Relaxed structures from a DFT study of F on O's site next to a vacancy of Si in SiO2 (P3221)

They can include metastable forms and reference structures, such as a clean host or a free molecule. Learned potentials proposed many of the starting structures, and made any amorphous part.

A periodic cell (FO95Si47, charge -1), relaxed in DD-r2SCAN (41.7% exact exchange):
143
Lattice="-12.2604 4.2471 0 -2.4521 -12.7414 0 7.3562 4.2471 10.7833" pbc="T T T"
Si -3.587 -6.419 0.007
Si -8.532 -6.285 0.012
Si -8.471 2.142 0.002
Si -6.058 -2.083 0.07
Si -11.092 -2.006 0.101
O -11.987 -6.329 0.405
O -11.977 2.382 0.612
O -7.04 2.458 0.632
O -4.623 -10.158 0.671
O -7.107 -6.039 0.685
O -9.657 -1.687 0.739
O -2.251 -6.105 0.812
O -4.655 -1.88 0.798
O -2.203 -11.003 0.937
O -4.674 -6.873 1.111
O -9.542 -6.817 1.135
O -2.164 -2.575 1.072
O -4.594 1.76 1.115
O -7.183 -2.418 1.154
O -9.498 1.824 1.181
O -12.062 -2.531 1.276
Si -3.558 -10.678 1.743
Si -11.029 -6.561 1.665
Si -6.069 -6.547 1.796
Si -8.6 -2.161 1.842
Si -10.959 2.017 1.79
Si -6.032 1.97 1.777
Si -3.535 -2.321 1.852
Si -1.218 -6.458 1.96
O -6.551 0.6 2.412
O -1.628 0.705 2.402
O -6.618 -7.864 2.507
O -11.483 -7.846 2.489
O -9.104 -3.53 2.495
O -11.4 0.671 2.522
O -11.052 -5.272 2.621
O -3.981 -3.664 2.598
O -1.764 -7.669 2.834
O -3.436 -9.582 2.916
O -5.906 -5.394 2.895
O -1.089 -5.215 2.947
O -3.357 -1.158 2.933
O 1.338 -1.069 2.892
O -5.975 3.07 2.927
O -8.465 -1.038 2.976
Si -10.151 -4.251 3.462
Si -7.523 -8.56 3.632
Si -5.024 -4.296 3.636
Si -0.11 -4.179 3.639
Si -7.447 0.026 3.615
Si -2.513 0.046 3.562
Si -9.973 4.248 3.609
Si -2.721 -8.47 3.827
O -11.076 -3.155 4.175
O -5.966 -3.151 4.216
O -3.493 1.1 4.228
O 1.367 1.143 4.245
O -8.508 -7.477 4.272
O -1.007 -3.035 4.291
O -8.236 1.204 4.338
O -3.739 -7.501 4.65
O -9.346 -5.037 4.59
O -6.508 -0.686 4.685
O -1.522 -0.521 4.689
O -4.14 3.525 4.734
O 0.769 -4.899 4.767
O -9.079 3.598 4.757
O -1.797 -9.186 4.917
O -4.237 -4.951 4.869
Si -8.69 -6.295 5.313
Si 1.245 -6.31 5.348
Si -6.033 -2.038 5.368
Si -1.057 -1.873 5.388
Si -3.697 2.156 5.44
Si 1.221 2.169 5.462
Si -8.418 2.32 5.481
Si -3.698 -6.218 5.651
F -7.282 -5.855 5.801
O -9.527 -1.943 5.902
O -2.148 -6.049 6.034
O -4.592 -1.845 6.027
O 0.392 -1.7 6.024
O -2.248 2.397 6.106
O 2.643 2.417 6.139
O -7.078 2.752 6.201
O -7.064 -2.523 6.488
O -2.08 -2.266 6.547
O -4.75 1.555 6.458
O 0.206 1.588 6.549
O 0.287 -6.758 6.55
O 2.793 -2.499 6.56
O -7.139 6.023 6.551
O -4.414 -6.359 7.147
Si -8.522 -2.296 7.101
Si -1.15 -6.507 7.2
Si 1.35 -2.255 7.18
Si -3.539 -2.169 7.18
Si -1.21 1.927 7.216
Si 3.707 1.985 7.255
Si -6.003 2.231 7.339
O -4.99 3.708 7.544
O -5.457 -5.547 7.675
O -6.658 0.685 7.661
O -9.002 -3.644 7.821
O 0.771 -3.615 7.792
O -1.675 -7.845 7.885
O -3.846 -3.574 7.857
O -1.721 0.615 7.955
O 3.234 0.638 7.965
O 3.762 -5.356 8.157
O -1.064 -5.367 8.316
O -3.597 -1.078 8.343
O -1.009 3.064 8.317
O 1.399 -1.172 8.353
O 3.815 3.142 8.354
Si -4.848 -4.424 8.745
Si -7.458 -0.053 8.803
O -6.489 2.7 8.931
Si 2.345 -8.506 8.981
Si -0.135 -4.238 8.955
Si -0.082 4.152 9.009
Si 2.329 -0.09 9.065
Si -2.674 -0.003 9.072
Si -5.424 3.903 9.063
O -5.979 -3.494 9.437
O -5.994 5.337 9.528
O -1.05 -3.11 9.615
O 1.472 -7.352 9.655
O -6.471 -0.925 9.746
O 3.9 -3.367 9.752
O 1.389 0.969 9.799
O -3.586 1.099 9.772
O -1.029 5.142 9.809
O -4.049 -5.093 9.945
O 0.781 -4.879 10.098
O 3.248 -0.804 10.148
O 0.93 3.496 10.058
O 5.716 3.556 10.101
O -1.752 -0.678 10.194
O -4.314 3.56 10.202
Si -6.072 -2.261 10.506
Si 6.208 2.16 10.713
Si 1.327 -6.218 10.774

A periodic cell (FO95Si47, charge +1), relaxed in r2SCAN:
143
Lattice="-12.2978 4.2601 0 -2.4596 -12.7802 0 7.3787 4.2601 10.8319" pbc="T T T"
Si -8.506 -6.279 0.012
Si -1.17 -2.022 0.015
Si -3.537 -6.236 0.051
Si -6.044 -1.983 0.086
O -4.582 -10.303 0.629
O -11.978 -6.008 0.614
O -7.049 -6.009 0.632
O -9.451 -1.677 0.613
O -7.052 2.422 0.575
O -2.065 -6.046 0.672
O -12.01 2.402 0.684
O -4.65 -1.627 0.806
O -11.893 -2.601 0.938
O -2.12 -11.068 1.161
O -9.527 -6.66 1.195
O -4.571 -6.707 1.199
O -7.068 -2.54 1.204
O -2.214 -2.457 1.154
O -9.491 1.709 1.181
O -4.589 1.781 1.18
Si -0.963 -6.541 1.726
Si -3.566 -10.751 1.798
Si -11.008 -6.492 1.814
Si -6.046 -6.49 1.813
Si -8.527 -2.239 1.821
Si -10.964 1.901 1.802
Si -6.065 2.005 1.789
Si -3.607 -2.203 1.897
O -0.502 -4.108 2.339
O -11.333 0.365 2.334
O -11.521 -7.907 2.401
O -6.574 -7.878 2.446
O -9.134 -3.612 2.409
O -1.464 -7.83 2.54
O -4.136 -3.593 2.512
O -6.579 0.642 2.482
O -1.635 0.689 2.529
O -3.449 -9.559 2.88
O -0.723 -5.384 2.913
O -6.035 3.173 2.91
O -10.994 -5.374 2.987
O -6.012 -5.37 2.976
O 1.399 -1.236 2.969
O -8.446 -1.138 2.994
O -3.416 -1.149 3.116
Si -7.572 -8.463 3.574
Si -2.518 -8.457 3.595
Si -10.055 -4.206 3.6
Si -5.089 -4.233 3.648
Si -7.531 0.024 3.633
Si -9.992 4.227 3.558
Si -2.598 0.11 3.676
O -8.513 -7.3 4.175
O -3.475 -7.317 4.207
O -10.967 -3.022 4.22
O 1.367 1.134 4.175
O -3.614 1.237 4.218
O -6.043 -3.1 4.286
O -8.485 1.157 4.266
O -1.672 -9.142 4.792
O -4.16 -4.855 4.817
O -9.125 -4.818 4.773
O -6.608 -0.586 4.813
O -9.062 3.669 4.756
O -4.229 3.711 4.796
O -1.663 -0.311 4.95
F 0.813 -4.833 5.035
Si -3.622 -6.252 5.415
Si -8.573 -6.212 5.371
Si -6.109 -1.979 5.443
Si 1.316 2.23 5.355
Si -8.589 2.28 5.419
Si -3.722 2.32 5.411
Si 1.288 -6.263 5.472
O -7.104 -5.978 5.996
O -2.196 -6.025 6.122
O -9.537 -1.811 6.088
O -4.637 -1.748 6.079
O 2.727 2.446 6.085
O -7.156 2.517 6.116
O -2.259 2.518 6.103
Si -1.261 -0.949 6.34
O 0.265 -1.36 6.405
O -4.665 -6.821 6.514
O 2.65 -2.463 6.542
O 0.242 1.678 6.457
O -7.085 6.022 6.544
O 0.27 -6.832 6.59
O -7.068 -2.473 6.642
O -4.69 1.755 6.565
O -2.172 -2.174 6.81
Si -1.165 1.991 7.133
Si -1.18 -6.575 7.246
Si -6.117 -6.523 7.152
Si -6.136 1.99 7.247
Si 3.771 1.973 7.228
Si -8.541 -2.272 7.266
Si -3.723 -2.207 7.31
Si 1.305 -2.188 7.364
O -1.65 0.343 7.564
O -4.226 4.887 7.785
O -1.73 -7.976 7.852
O -9.038 -3.669 7.888
O -4.105 -3.643 7.892
O 0.68 -3.584 7.857
O -6.631 0.592 7.874
O 3.269 0.581 7.878
O -6.008 -5.414 8.325
O -1.074 -5.474 8.426
O 3.781 -5.402 8.426
O -1.033 2.92 8.425
O -6.017 3.08 8.433
O 3.849 3.083 8.401
O -3.748 -1.064 8.477
O 1.521 -1.222 8.637
Si 2.323 -8.548 9.047
Si -5.073 -4.308 9.02
Si -0.163 -4.296 9.044
Si -2.624 -0.051 8.997
Si -0.162 4.173 9.041
Si -5.093 4.273 9.002
Si -7.558 -0.009 9.056
Si 2.436 0.011 9.139
O -3.262 1.323 9.462
O -1.144 5.296 9.65
O 1.373 -7.413 9.685
O -1.118 -3.194 9.741
O -5.987 -3.147 9.661
O 3.853 -3.09 9.709
O -6.038 5.389 9.672
O 1.498 1.164 9.757
O -1.61 -0.663 10.062
O -4.072 3.706 10.126
O -4.147 -4.966 10.162
O 0.837 -4.889 10.163
O -6.611 -0.642 10.203
O 0.772 3.621 10.226
O 5.743 3.64 10.203
O 3.422 -0.539 10.285
Si -3.485 2.341 10.728
Si 1.331 -6.273 10.831
Si -6.06 -2.025 10.821
Si -1.149 6.438 10.806

A periodic cell (FO95Si47, net moment 1 μB), relaxed in r2SCAN:
143
Lattice="-12.2978 4.2601 0 -2.4596 -12.7802 0 7.3787 4.2601 10.8319" pbc="T T T"
Si -3.596 -6.358 0.008
Si -6.05 -2.068 0.033
Si -1.153 -1.995 0.002
Si -8.476 2.195 0.007
Si -11.081 -2.004 0.085
O -12.014 -6.338 0.391
O -4.593 -10.18 0.621
O -7.093 -6.01 0.628
O -11.973 2.481 0.612
O -7.018 2.489 0.625
O -2.16 -6.086 0.674
O -4.622 -1.859 0.746
O -9.612 -1.715 0.679
O -2.19 -11.102 1.039
O -9.542 -6.784 1.144
O -7.14 -2.507 1.14
O -4.642 -6.803 1.157
O -2.128 -2.513 1.182
O -4.562 1.767 1.158
O -9.495 1.861 1.211
O -12.047 -2.553 1.271
Si -11.054 -6.577 1.668
Si -3.592 -10.728 1.769
Si -6.095 -6.518 1.793
Si -8.581 -2.243 1.806
Si -10.976 2.048 1.809
Si -6.029 1.976 1.794
Si -1.201 -6.473 1.91
Si -3.567 -2.301 1.883
O -9.132 -3.62 2.435
O -6.567 0.584 2.411
O -1.716 0.688 2.401
O -11.496 -7.907 2.459
O -6.635 -7.884 2.456
O -11.445 0.666 2.487
O -4.029 -3.682 2.582
O -1.824 -7.706 2.726
O -11.134 -5.309 2.674
O -6.001 -5.381 2.936
O -1.116 -5.24 2.936
O -3.505 -9.628 2.963
O -8.471 -1.132 2.971
O -3.484 -1.148 3.011
O 1.321 -1.073 2.956
O -5.987 3.07 2.977
Si -10.203 -4.253 3.464
Si -7.547 -8.538 3.618
Si -0.134 -4.176 3.624
Si -7.52 0.012 3.588
Si -2.587 0.056 3.601
Si -10.005 4.293 3.612
Si -5.088 -4.27 3.656
Si -2.746 -8.468 3.81
O -11.126 -3.108 4.134
O -8.543 -7.439 4.247
O -6.028 -3.08 4.207
O -8.445 1.183 4.2
O 1.381 1.207 4.23
O -1.052 -3.013 4.256
O -3.562 1.152 4.268
O -3.772 -7.475 4.623
O -9.39 -4.979 4.649
O -1.574 -0.487 4.739
O 0.75 -4.864 4.791
O -6.605 -0.59 4.776
O -9.096 3.655 4.788
O -4.136 3.65 4.777
O -1.768 -9.134 4.91
O -4.297 -4.908 4.915
Si -8.685 -6.252 5.32
Si 1.237 -6.298 5.348
Si -6.082 -1.984 5.395
Si -1.087 -1.873 5.398
Si -8.527 2.272 5.39
Si -3.617 2.276 5.434
Si 1.277 2.25 5.459
Si -3.714 -6.199 5.662
F -7.247 -5.806 5.768
O -9.549 -1.921 5.897
O -2.142 -6.037 6.024
O -4.615 -1.756 6.024
O 0.383 -1.695 6.029
O -7.066 2.527 6.024
O -2.147 2.491 6.062
O 2.736 2.496 6.1
O 0.297 -6.779 6.573
O -7.08 -2.5 6.557
O 2.799 -2.535 6.564
O -2.101 -2.308 6.572
O 0.294 1.657 6.596
O -4.62 1.78 6.604
O -7.079 6.047 6.597
Si -8.578 -2.31 7.126
Si -1.16 -6.523 7.219
O -4.348 -6.358 7.218
Si 1.338 -2.273 7.196
Si -3.578 -2.161 7.192
Si -6.103 1.983 7.201
Si -1.158 1.965 7.229
Si 3.758 2.003 7.252
O -5.509 -5.633 7.778
O -9.052 -3.681 7.833
O 0.767 -3.651 7.807
O -3.947 -3.575 7.844
O -6.648 0.586 7.786
O -4.245 4.632 7.767
O -1.694 -7.888 7.884
O -1.73 0.618 7.892
O 3.261 0.606 7.884
O 3.691 -5.381 8.222
O -1.093 -5.396 8.372
O 1.41 -1.192 8.39
O -3.631 -1.063 8.37
O -6.089 3.059 8.418
O -1.037 3.065 8.397
O 3.821 3.115 8.423
Si -4.892 -4.436 8.804
Si -7.56 -0.113 8.922
Si 2.318 -8.516 9.027
Si -0.157 -4.243 8.996
Si 2.351 -0.059 9.04
Si -2.675 0.033 9.059
Si -5.156 4.207 9.07
Si -0.1 4.193 9.054
O -6.058 -3.522 9.504
O -1.085 -3.082 9.623
O -6.028 5.434 9.639
O 1.418 -7.335 9.653
O 3.894 -3.269 9.735
O 1.41 1.039 9.74
O -3.611 1.163 9.729
O -1.064 5.211 9.829
O -6.585 -0.944 9.901
O -4.027 -5.027 10.02
O 0.916 3.568 10.142
O 0.772 -4.846 10.174
O 3.312 -0.721 10.152
O -1.742 -0.612 10.21
O 5.703 3.657 10.208
O -4.292 3.63 10.31
Si -6.115 -2.309 10.614
Si 1.333 -6.215 10.816
Si -1.172 -1.994 10.813

A periodic cell (FO95Si47, charge -1), relaxed in r2SCAN:
143
Lattice="-12.2978 4.2601 0 -2.4596 -12.7802 0 7.3787 4.2601 10.8319" pbc="T T T"
Si -3.598 -6.411 0.012
Si -8.554 -6.288 0.01
Si -8.494 2.16 0.006
Si -6.072 -2.076 0.065
Si -11.116 -1.997 0.091
O -11.992 -6.331 0.398
O -4.61 -10.188 0.646
O -11.983 2.412 0.593
O -7.032 2.46 0.612
O -7.102 -6.037 0.658
O -9.655 -1.688 0.714
O -2.231 -6.09 0.792
O -4.636 -1.881 0.763
O -2.179 -11.049 0.98
O -2.137 -2.599 1.106
O -4.579 1.746 1.146
O -4.66 -6.885 1.153
O -9.541 -6.838 1.168
O -7.173 -2.448 1.184
O -9.501 1.818 1.218
O -12.074 -2.549 1.287
Si -11.051 -6.595 1.684
Si -3.57 -10.733 1.754
Si -6.091 -6.571 1.805
Si -8.618 -2.186 1.847
Si -10.988 2.011 1.801
Si -6.043 1.955 1.787
Si -3.542 -2.346 1.856
Si -1.216 -6.492 1.96
O -6.575 0.564 2.406
O -1.643 0.659 2.379
O -11.517 -7.915 2.476
O -6.655 -7.919 2.479
O -9.135 -3.577 2.48
O -11.45 0.636 2.501
O -4.009 -3.714 2.577
O -11.105 -5.32 2.684
O -1.783 -7.745 2.788
O -5.972 -5.428 2.943
O 1.318 -1.099 2.938
O -3.49 -9.648 2.962
O -1.111 -5.273 3.003
O -3.399 -1.19 2.973
O -8.513 -1.066 3.01
O -6.018 3.051 2.963
Si -10.184 -4.268 3.492
Si -7.561 -8.589 3.64
Si -7.488 0.023 3.632
Si -2.536 0.035 3.574
Si -10.014 4.257 3.627
Si -5.064 -4.308 3.65
Si -0.12 -4.201 3.656
Si -2.746 -8.503 3.834
O -11.121 -3.146 4.185
O -6.008 -3.132 4.206
O -3.52 1.123 4.216
O 1.353 1.168 4.233
O -8.563 -7.488 4.26
O -1.035 -3.037 4.288
O -8.298 1.225 4.326
O -3.773 -7.506 4.641
O -9.355 -5.014 4.652
O -6.543 -0.654 4.742
O -1.533 -0.502 4.728
O 0.782 -4.882 4.813
O -9.115 3.639 4.81
O -4.149 3.567 4.766
O -4.265 -4.932 4.912
O -1.8 -9.184 4.952
Si -8.698 -6.31 5.339
Si 1.26 -6.315 5.38
Si -6.046 -2.031 5.393
Si -1.055 -1.876 5.41
Si -3.695 2.175 5.455
Si 1.238 2.191 5.477
Si -8.442 2.333 5.505
Si -3.713 -6.226 5.672
F -7.256 -5.9 5.808
O -9.527 -1.937 5.92
O -2.142 -6.062 6.042
O -4.577 -1.837 6.025
O 0.42 -1.704 6.026
O -2.221 2.419 6.104
O 2.69 2.44 6.129
O -7.072 2.764 6.201
O -7.055 -2.548 6.542
O -4.737 1.545 6.491
O 0.308 -6.782 6.601
O 2.826 -2.522 6.614
O -2.058 -2.288 6.6
O 0.244 1.591 6.596
O -7.122 6.029 6.603
Si -8.535 -2.314 7.142
Si -1.155 -6.536 7.234
O -4.398 -6.397 7.205
Si 1.357 -2.276 7.213
Si -3.543 -2.185 7.209
Si -1.201 1.922 7.243
Si 3.73 1.98 7.279
Si -6.006 2.237 7.367
O -4.972 3.733 7.572
O -5.514 -5.589 7.747
O -6.673 0.678 7.692
O -9.028 -3.685 7.843
O 0.765 -3.656 7.81
O -1.688 -7.901 7.897
O -3.86 -3.611 7.87
O -1.725 0.582 7.953
O 3.237 0.609 7.962
O 3.768 -5.388 8.223
O -1.096 -5.402 8.379
O 1.377 -1.195 8.41
O -3.632 -1.098 8.394
O -1.035 3.047 8.385
O 3.806 3.131 8.411
Si -4.874 -4.434 8.796
Si -7.488 -0.041 8.855
Si 2.337 -8.533 9.023
Si -0.153 -4.252 9
O -6.521 2.728 8.964
Si 2.318 -0.085 9.096
Si -2.692 0 9.101
Si -5.435 3.937 9.098
Si -0.103 4.168 9.052
O -6.018 -3.48 9.472
O -6.022 5.388 9.547
O -1.082 -3.1 9.638
O 1.443 -7.355 9.666
O 3.875 -3.352 9.783
O -6.492 -0.884 9.839
O 1.362 1.005 9.798
O -3.615 1.131 9.774
O -1.073 5.182 9.823
O -4.062 -5.063 10.03
O 0.919 3.55 10.14
O 0.771 -4.867 10.172
O 3.242 -0.764 10.219
O 5.718 3.598 10.182
O -1.765 -0.648 10.258
O -4.326 3.609 10.267
Si -6.082 -2.25 10.57
Si 1.333 -6.231 10.822
Si 6.235 2.182 10.767
